LuLi6Se8 (Fm-3m)

LuLi6Se8 was built from LuCu6O8 (Fm-3m; itself a constructed crystal) by replacing O by Se, then replacing Cu by Li.

PBEsol: plane-wave DFT (our DFT code), gave the structure
HSE06: hybrid DFT (our DFT code), relaxed for itself
PET-OMat-S: machine-learned potential, relaxed for itself
r2SCAN: meta-GGA DFT (our DFT code), relaxed for itself

Computing times, on virtual CPUs of a shared AMD EPYC server
Method | k-points | One run
PBEsol (our DFT code) | 5×5×5 | 44 s on 1 CPU
r2SCAN (our DFT code) | 5×5×5 | 40 s on 1 CPU
HSE06 (our DFT code) | 5×5×5 | 46 s on 12 CPUs
PET-OMat-S | n/a | under 1 s on 1 CPU
One run is the wall time to compute the 15-atom cell from scratch, at fixed geometry with those k-points, plus any analysis of its bands, orbitals and charges, which differs between methods.

A machine-learned potential finds that this structure, once disturbed, distorts and gains at least 290 meV per atom. HSE06 tends to make a metal's bands too wide and its moments too large, so a GGA is often nearer to measurement. The density of states is a broadened average over interpolated bands, and can be 20% or more from the value at the Fermi level itself.

data_LuLi6Se8
_symmetry_space_group_name_H-M 'Fm-3m'
_symmetry_Int_Tables_number 225
_cell_length_a 11.962
_cell_length_b 11.962
_cell_length_c 11.962
_cell_angle_alpha 90
_cell_angle_beta 90
_cell_angle_gamma 90
loop_
_atom_site_label
_atom_site_fract_x
_atom_site_fract_y
_atom_site_fract_z
Se1 0.1361 0.1361 0.1361
Li1 0 0.25 0.25
Lu1 0 0 0

Property | Method and value
Formation energy (eV/atom) | PBEsol gives −0.601, HSE06 gives −0.603, PET-OMat-S gives −0.646, r2SCAN gives −0.707
Volume per atom (Å³) | PBEsol gives 28.53, HSE06 gives 29.64, PET-OMat-S gives 28.79, r2SCAN gives 29.47
Density of states within 0.4 eV of E_F (states/eV per atom) | PBEsol gives 0.92, HSE06 gives 0.72, r2SCAN gives 0.95
Highest phonon at Γ (cm⁻¹) | PBEsol gives 421, PET-OMat-S gives 408, r2SCAN gives 404

It has no band gap in PBEsol, and the states at the Fermi level are mainly Se p. It has none in HSE06 either. r2SCAN-L in the program VASP has no result, as it failed a test of convergence.

At 0 K, PBEsol finds it unstable, with imaginary vibration at the zone centre (down to 128i cm⁻¹).